Relaxed structures: Pm-3m Na3OCl(110) on Cmce BaSiN2(010)

3 cells of Na3OCl(110) on 2 of BaSiN2(010), with [1-11] along [001]; the film is strained by +3.1% and −1.4% in the plane and −0.4% along its normal. The learned potential PET-MAD placed the film on the substrate, for up to three pairs of terminations. DFT then relaxed up to 6 Å on each side of the interface, with the rest of the substrate held and the rest of the film rigid, and the same atoms of each slab alone.

The interface (32 Ba, 18 Cl, 64 N, 54 Na, 18 O and 32 Si atoms), relaxed in r2SCAN+rVV10:
218
Lattice="0 7.5741 0 -11.1989 0 0 0 0 53.76" pbc="T T F"
Ba -8.394 0.371 6.888
Ba -2.795 0.371 6.888
Ba -11.195 3.434 6.881
Ba -5.595 3.434 6.881
N -5.6 0.67 7.596
N 0 0.67 7.596
N -8.398 3.132 7.597
N -2.798 3.132 7.597
N -9.798 5.685 7.683
N -6.998 5.688 7.68
N -4.199 5.685 7.683
N -1.398 5.688 7.68
Si -8.396 4.818 8.162
Si -2.797 4.818 8.162
Si -11.197 6.558 8.161
Si -5.598 6.558 8.161
Si -11.196 1.087 9.322
Si -5.597 1.087 9.322
Si -8.396 2.716 9.324
Si -2.796 2.716 9.324
N -9.796 1.901 9.885
N -6.998 1.9 9.886
N -4.196 1.901 9.885
N -1.398 1.9 9.886
N -8.396 4.391 9.895
N -2.797 4.391 9.895
N -11.197 6.987 9.892
N -5.598 6.987 9.892
Ba -11.198 4.317 10.617
Ba -5.598 4.317 10.617
Ba -8.395 7.06 10.615
Ba -2.796 7.06 10.615
Ba -5.599 0.492 12.564
Ba 0 0.492 12.564
Ba -8.399 3.295 12.564
Ba -2.8 3.295 12.564
N -8.399 0.611 13.28
N -2.8 0.611 13.28
N -5.599 3.176 13.28
N 0 3.176 13.28
N -9.799 5.681 13.329
N -6.999 5.681 13.329
N -4.2 5.681 13.329
N -1.4 5.681 13.329
Si -5.599 4.85 13.874
Si 0 4.85 13.874
Si -8.399 6.511 13.874
Si -2.8 6.511 13.874
Si -8.399 1.063 14.995
Si -2.8 1.063 14.995
Si -5.599 2.724 14.995
Si 0 2.724 14.995
N -9.799 1.893 15.54
N -6.999 1.893 15.54
N -4.2 1.893 15.54
N -1.4 1.893 15.54
N -5.599 4.398 15.589
N 0 4.398 15.589
N -8.399 6.963 15.589
N -2.8 6.963 15.589
Ba -8.399 4.279 16.305
Ba -2.8 4.279 16.305
Ba -5.599 7.082 16.305
Ba 0 7.082 16.305
Ba -8.399 0.492 18.249
Ba -2.8 0.492 18.249
Ba -5.599 3.295 18.249
Ba 0 3.295 18.249
N -5.599 0.611 18.965
N 0 0.611 18.965
N -8.399 3.176 18.965
N -2.8 3.176 18.965
N -9.799 5.681 19.015
N -6.999 5.681 19.015
N -4.2 5.681 19.015
N -1.4 5.681 19.015
Si -8.399 4.85 19.559
Si -2.8 4.85 19.559
Si -5.599 6.511 19.559
Si 0 6.511 19.559
Si -5.599 1.063 20.68
Si 0 1.063 20.68
Si -8.399 2.724 20.68
Si -2.8 2.724 20.68
N -9.799 1.893 21.225
N -6.999 1.893 21.225
N -4.2 1.893 21.225
N -1.4 1.893 21.225
N -8.399 4.398 21.275
N -2.8 4.398 21.275
N -5.599 6.963 21.275
N 0 6.963 21.275
Ba -5.599 4.279 21.99
Ba 0 4.279 21.99
Ba -8.399 7.082 21.99
Ba -2.8 7.082 21.99
Ba -11.197 0.471 23.928
Ba -5.598 0.479 23.91
Ba -8.416 3.285 23.936
Ba -2.79 3.287 23.958
N -8.402 0.593 24.638
N -5.613 3.166 24.636
N -9.802 5.658 24.63
N -2.77 0.597 24.675
N -0.013 3.159 24.65
N -6.995 5.675 24.69
N -4.211 5.688 24.745
N -1.397 5.662 24.687
Si -11.189 4.845 25.242
Si -5.612 4.83 25.239
Si -8.418 6.482 25.219
Si -2.779 6.492 25.263
Si -5.614 2.698 26.331
Si -8.411 1.028 26.353
Si -2.781 1.041 26.395
Si -11.193 2.737 26.361
N -6.968 1.803 26.916
N -9.798 1.873 26.915
N -4.207 1.867 26.88
N -8.431 6.914 26.923
N -1.404 1.917 26.974
N -11.157 4.4 26.954
N -5.63 4.358 26.967
N -2.78 6.94 26.976
Ba -5.514 7.012 27.523
Ba -0.092 7.064 27.742
Ba -2.841 4.224 27.838
Ba -8.339 4.349 27.863
Na -5.406 2.381 28.923
Na -8.253 0.263 29.009
Na -10.94 2.463 28.98
Na -2.436 1.414 29.423
O -3.816 3.29 30.129
O -0.095 0.596 30.164
O -7.717 5.883 30.159
Na -5.622 4.778 30.417
Cl -4.102 7.096 30.495
Cl -7.485 2.196 30.61
Cl -0.129 4.519 30.581
Na -9.794 6.66 30.872
Na -2.652 4.313 31.73
Na -1.44 7.123 31.678
Na -8.426 4.41 31.808
Na -6.705 7.178 31.763
Na -10.611 1.989 31.894
Na -4.684 2.03 31.881
O -5.754 0.751 33.413
Cl -2.024 1.973 33.435
O -9.501 3.255 33.401
Cl -5.811 4.551 33.361
Na -0.112 4.598 33.436
O -2.039 5.775 33.368
Na -3.976 6.937 33.406
Na -7.627 1.997 33.459
Cl -9.445 7.054 33.524
Na -10.43 1.997 34.965
Na -4.83 1.997 34.965
Na -8.563 4.522 34.965
Na -2.964 4.522 34.965
Na -6.697 7.046 34.965
Na -1.097 7.046 34.965
O -0.164 0.735 36.527
Cl -7.63 1.997 36.527
Na -2.031 1.997 36.527
O -3.897 3.259 36.527
Na -5.764 4.522 36.527
Cl -0.164 4.522 36.527
O -7.63 5.784 36.527
Na -9.496 7.046 36.527
Cl -3.897 7.046 36.527
Na -10.43 1.997 38.088
Na -4.83 1.997 38.088
Na -8.563 4.522 38.088
Na -2.964 4.522 38.088
Na -6.697 7.046 38.088
Na -1.097 7.046 38.088
O -5.764 0.735 39.65
Na -7.63 1.997 39.65
Cl -2.031 1.997 39.65
O -9.496 3.259 39.65
Cl -5.764 4.522 39.65
Na -0.164 4.522 39.65
O -2.031 5.784 39.65
Cl -9.496 7.046 39.65
Na -3.897 7.046 39.65
Na -10.43 1.997 41.212
Na -4.83 1.997 41.212
Na -8.563 4.522 41.212
Na -2.964 4.522 41.212
Na -6.697 7.046 41.212
Na -1.097 7.046 41.212
Cl -7.62 1.979 42.708
Cl -0.154 4.504 42.708
Cl -3.887 7.029 42.708
O -0.172 0.722 42.799
Na -2.023 2.011 42.787
O -3.905 3.247 42.799
Na -5.756 4.535 42.787
O -7.638 5.771 42.799
Na -9.489 7.06 42.787
Na -4.986 1.755 44.058
Na -8.719 4.28 44.058
Na -1.253 6.805 44.058
Na -10.549 1.837 44.566
Na -3.083 4.362 44.566
Na -6.816 6.886 44.566
O -5.731 0.78 45.887
Cl -2.055 2.009 45.872
O -9.464 3.305 45.887
Cl -5.788 4.533 45.872
O -1.998 5.83 45.887
Cl -9.521 7.058 45.872
Na -7.785 1.77 46.007
Na -0.319 4.295 46.007
Na -4.052 6.82 46.007
Na -4.62 2.301 46.911
Na -8.353 4.826 46.911
Na -0.887 7.351 46.911

The strained slab of Pm-3m Na3OCl(110) alone (18 Cl, 54 Na and 18 O atoms), relaxed in r2SCAN+rVV10:
90
Lattice="0 7.5741 0 -11.1989 0 0 0 0 30.72" pbc="T T F"
Na -10.217 2.307 6.538
Na -2.751 4.832 6.538
Na -6.484 7.356 6.538
Na -2.184 1.777 7.43
Na -5.917 4.302 7.43
Na -9.65 6.827 7.43
O -0.132 0.784 7.56
Cl -7.654 2.013 7.572
O -3.865 3.308 7.56
Cl -0.188 4.538 7.572
O -7.598 5.833 7.56
Cl -3.921 7.063 7.572
Na -4.952 1.842 8.879
Na -8.685 4.367 8.879
Na -1.219 6.892 8.879
Na -10.587 1.757 9.392
Na -3.121 4.281 9.392
Na -6.854 6.806 9.392
O -5.772 0.723 10.646
O -9.505 3.248 10.646
O -2.039 5.773 10.646
Na -7.62 2.014 10.655
Cl -2.02 1.979 10.747
Cl -5.753 4.504 10.747
Na -0.154 4.539 10.655
Cl -9.486 7.029 10.747
Na -3.888 7.063 10.655
Na -10.429 1.999 12.236
Na -4.83 1.999 12.236
Na -8.563 4.523 12.236
Na -2.963 4.523 12.236
Na -6.696 7.048 12.236
Na -1.097 7.048 12.236
O -0.164 0.736 13.797
Cl -7.63 1.999 13.797
Na -2.03 1.999 13.797
O -3.897 3.261 13.797
Na -5.763 4.523 13.797
Cl -0.164 4.523 13.797
O -7.63 5.786 13.797
Na -9.496 7.048 13.797
Cl -3.897 7.048 13.797
Na -10.429 1.999 15.359
Na -4.83 1.999 15.359
Na -8.563 4.523 15.359
Na -2.963 4.523 15.359
Na -6.696 7.048 15.359
Na -1.097 7.048 15.359
O -5.763 0.736 16.921
Na -7.63 1.999 16.921
Cl -2.03 1.999 16.921
O -9.496 3.261 16.921
Cl -5.763 4.523 16.921
Na -0.164 4.523 16.921
O -2.03 5.786 16.921
Cl -9.496 7.048 16.921
Na -3.897 7.048 16.921
Na -10.429 1.999 18.482
Na -4.83 1.999 18.482
Na -8.563 4.523 18.482
Na -2.963 4.523 18.482
Na -6.696 7.048 18.482
Na -1.097 7.048 18.482
Cl -7.62 1.981 19.979
Cl -0.154 4.505 19.979
Cl -3.887 7.03 19.979
O -0.172 0.724 20.07
Na -2.022 2.012 20.058
O -3.905 3.248 20.07
Na -5.755 4.537 20.058
O -7.638 5.773 20.07
Na -9.488 7.062 20.058
Na -4.986 1.757 21.328
Na -8.719 4.282 21.328
Na -1.253 6.806 21.328
Na -10.549 1.839 21.837
Na -3.083 4.363 21.837
Na -6.816 6.888 21.837
Cl -2.054 2.01 23.142
Cl -5.787 4.535 23.142
Cl -9.521 7.06 23.142
O -5.73 0.782 23.158
O -9.463 3.307 23.158
O -1.997 5.832 23.158
Na -7.784 1.772 23.278
Na -0.318 4.297 23.278
Na -4.051 6.821 23.278
Na -4.62 2.303 24.182
Na -8.353 4.828 24.182
Na -0.887 7.352 24.182
